Relaxed structures: P-421m BaTe3(101) on R-3c Al2O3(0001)

1 cell of BaTe3(101) on 4 of Al2O3(0001), with [010] along [10-10]; the film is strained by +4.2% and +3.2% in the plane and −1.8% along its normal. The learned potential PET-MAD placed the film on the substrate, for up to three pairs of terminations. DFT then relaxed up to 6 Å on each side of the interface, with the rest of the substrate held and the rest of the film rigid, and the same atoms of each slab alone.

The interface (64 Al, 12 Ba, 96 O and 36 Te atoms), relaxed in r2SCAN+rVV10:
208
Lattice="0 8.2256 0 -9.4981 0 0 0 0 53.76" pbc="T T F"
Al -4.748 2.742 7.019
Al 0.001 2.742 7.019
Al -7.123 6.855 7.019
Al -2.374 6.855 7.019
O -6.249 0.062 7.211
O -1.5 0.062 7.211
O -8.694 1.268 7.212
O -3.945 1.268 7.212
O -6.427 2.781 7.211
O -1.678 2.781 7.211
O -8.623 4.175 7.211
O -3.874 4.175 7.211
O -6.32 5.381 7.212
O -1.571 5.381 7.212
O -8.802 6.894 7.211
O -4.053 6.894 7.211
Al -7.123 1.37 8.094
Al -2.374 1.37 8.094
Al -4.749 5.483 8.094
Al 0 5.483 8.094
Al -4.749 0 8.357
Al 0 0 8.357
Al -7.123 4.112 8.357
Al -2.374 4.112 8.357
O -7.861 0.089 9.358
O -3.112 0.089 9.358
O -5.646 1.371 9.359
O -0.896 1.371 9.359
O -7.864 2.649 9.358
O -3.115 2.649 9.358
O -5.486 4.202 9.358
O -0.737 4.202 9.358
O -8.02 5.484 9.359
O -3.271 5.484 9.359
O -5.489 6.762 9.358
O -0.74 6.762 9.358
Al -4.749 2.741 10.233
Al 0 2.741 10.233
Al -7.123 6.854 10.233
Al -2.375 6.854 10.233
Al -7.124 1.371 10.69
Al -2.375 1.371 10.69
Al -4.749 5.484 10.69
Al 0 5.484 10.69
O -8.771 1.482 11.535
O -4.022 1.482 11.535
O -6.203 2.742 11.535
O -1.454 2.742 11.535
O -8.771 4.001 11.535
O -4.022 4.001 11.535
O -6.396 5.595 11.535
O -1.647 5.595 11.535
O -8.578 6.855 11.535
O -3.829 6.855 11.535
O -6.396 8.114 11.535
O -1.647 8.114 11.535
Al -4.749 0 12.373
Al 0 0 12.373
Al -7.124 4.113 12.373
Al -2.375 4.113 12.373
Al -4.749 2.742 12.856
Al 0 2.742 12.856
Al -7.124 6.855 12.856
Al -2.375 6.855 12.856
O -8.044 0 13.694
O -3.295 0 13.694
O -5.476 1.26 13.694
O -0.727 1.26 13.694
O -7.851 2.853 13.694
O -3.102 2.853 13.694
O -5.669 4.113 13.694
O -0.92 4.113 13.694
O -7.851 5.372 13.694
O -3.102 5.372 13.694
O -5.476 6.966 13.694
O -0.727 6.966 13.694
Al -7.124 1.371 14.532
Al -2.375 1.371 14.532
Al -4.749 5.484 14.532
Al 0 5.484 14.532
Al -4.749 0 15.015
Al 0 0 15.015
Al -7.124 4.113 15.015
Al -2.375 4.113 15.015
O -6.396 0.111 15.853
O -1.647 0.111 15.853
O -8.578 1.371 15.853
O -3.829 1.371 15.853
O -6.396 2.631 15.853
O -1.647 2.631 15.853
O -8.771 4.224 15.853
O -4.022 4.224 15.853
O -6.203 5.484 15.853
O -1.454 5.484 15.853
O -8.771 6.743 15.853
O -4.022 6.743 15.853
Al -4.749 2.742 16.691
Al 0 2.742 16.691
Al -7.124 6.855 16.691
Al -2.375 6.855 16.691
Al -7.124 1.371 17.173
Al -2.375 1.371 17.173
Al -4.749 5.484 17.173
Al 0 5.484 17.173
O -5.476 1.482 18.012
O -0.727 1.482 18.012
O -8.044 2.742 18.012
O -3.295 2.742 18.012
O -5.476 4.001 18.012
O -0.727 4.001 18.012
O -7.851 5.595 18.012
O -3.102 5.595 18.012
O -5.669 6.855 18.012
O -0.92 6.855 18.012
O -7.851 8.114 18.012
O -3.102 8.114 18.012
Al -4.747 0 18.859
Al -7.085 4.114 18.872
Al -2.395 4.149 18.872
Al -0.016 8.193 18.865
Al -9.493 2.736 19.192
Al -4.744 2.733 19.351
Al -7.118 6.856 19.353
Al -2.388 6.863 19.353
O -6.237 0.027 20.18
O -1.452 0.013 20.183
O -4 1.268 20.166
O -6.404 2.841 20.179
O -3.813 4.108 20.172
O -6.41 5.356 20.174
O -1.633 5.388 20.181
O -4.038 6.944 20.157
O -8.777 6.971 20.204
O -8.772 1.36 20.267
O -1.521 2.796 20.277
O -8.68 4.028 20.28
Al -7.066 1.372 21.217
Al -2.403 1.355 21.234
Al -4.749 5.483 21.199
Al -0.04 5.525 21.272
Al -4.749 0.007 21.448
Al -7.088 4.113 21.511
Al -2.408 4.139 21.517
Al -0.016 8.197 21.48
Al -0.022 2.789 21.684
O -3.164 0.095 22.277
O -7.875 2.683 22.345
O -3.099 2.698 22.327
O -5.522 4.181 22.34
O -0.804 4.207 22.326
O -7.988 5.452 22.314
O -3.257 5.455 22.329
O -5.462 6.817 22.274
O -7.92 0.057 22.397
O -5.605 1.33 22.351
O -0.805 1.351 22.362
O -0.748 6.847 22.42
Al -7.071 6.811 22.836
Al -2.435 6.875 22.815
Al -4.73 2.736 22.874
Ba -8.714 1.391 24.526
Te -3.672 7.036 25.192
Te -9.06 4.847 25.364
Te -6.737 6.519 25.511
Te -4.95 2.831 25.621
Te -2.887 1.085 26.488
Ba -2.469 4.782 27.294
Te -8.801 3.399 27.725
Te -0.151 7.606 28.007
Ba -6.163 0.911 28.583
Te -5.832 5.095 29.377
Te -2.885 2.602 29.87
Te -3.623 6.74 29.95
Te -0.628 0.991 30.25
Ba -0.324 5.049 30.757
Te -6.515 3.404 31.523
Te -7.284 7.521 31.882
Ba -3.959 0.949 32.659
Te -3.612 5.096 33.17
Te -0.628 2.594 33.451
Te -1.384 6.74 33.751
Te -7.887 0.991 34.05
Ba -7.583 5.049 34.558
Te -4.276 3.404 35.324
Te -5.046 7.521 35.682
Ba -1.72 0.949 36.459
Te -1.373 5.096 36.97
Te -7.888 2.594 37.252
Te -8.644 6.74 37.551
Te -5.649 0.991 37.851
Ba -5.344 5.049 38.358
Te -2.037 3.404 39.124
Te -2.807 7.521 39.483
Ba -8.979 0.949 40.26
Te -8.632 5.096 40.771
Te -5.649 2.594 41.052
Te -6.405 6.74 41.352
Te -3.424 0.986 41.643
Ba -3.201 5.05 42.138
Te -9.272 3.292 42.841
Te -0.498 7.466 43.219
Ba -6.488 1.028 44.142
Te -6.428 4.915 44.61
Te -3.422 2.64 44.896
Te -4.214 6.563 45.25
Te -1.301 0.886 45.353
Ba -0.802 4.884 45.63
Te -7.325 3.422 46.782

The strained slab of P-421m BaTe3(101) alone (12 Ba and 36 Te atoms), relaxed in r2SCAN+rVV10:
48
Lattice="0 8.2256 0 -9.4981 0 0 0 0 35.84" pbc="T T F"
Te -1.975 7.546 6.682
Ba -8.478 0.812 7.732
Te -7.994 5.074 7.981
Te -5.001 2.496 8.146
Te -5.875 6.779 8.496
Te -2.813 0.863 8.829
Ba -2.781 5.179 9.266
Te -8.757 3.452 10.108
Te -9.485 7.492 10.582
Ba -6.086 1.006 11.241
Te -5.822 5.146 11.793
Te -2.834 2.632 12.042
Te -3.608 6.779 12.364
Te -0.613 1.031 12.664
Ba -0.308 5.088 13.171
Te -6.499 3.444 13.937
Te -7.269 7.561 14.296
Ba -3.943 0.989 15.073
Te -3.596 5.136 15.584
Te -0.613 2.634 15.865
Te -1.369 6.779 16.165
Te -7.872 1.031 16.465
Ba -7.568 5.088 16.972
Te -4.261 3.444 17.738
Te -5.03 7.561 18.096
Ba -1.705 0.989 18.873
Te -1.357 5.136 19.384
Te -7.872 2.634 19.666
Te -8.629 6.779 19.965
Te -5.633 1.031 20.265
Ba -5.329 5.088 20.772
Te -2.022 3.444 21.538
Te -2.792 7.561 21.897
Ba -8.964 0.989 22.674
Te -8.617 5.136 23.185
Te -5.634 2.634 23.466
Te -6.39 6.779 23.766
Te -3.409 1.026 24.057
Ba -3.186 5.09 24.552
Te -9.257 3.332 25.255
Te -0.483 7.505 25.633
Ba -6.472 1.068 26.556
Te -6.413 4.955 27.024
Te -3.407 2.68 27.31
Te -4.199 6.603 27.664
Te -1.285 0.926 27.767
Ba -0.787 4.924 28.044
Te -7.31 3.462 29.196
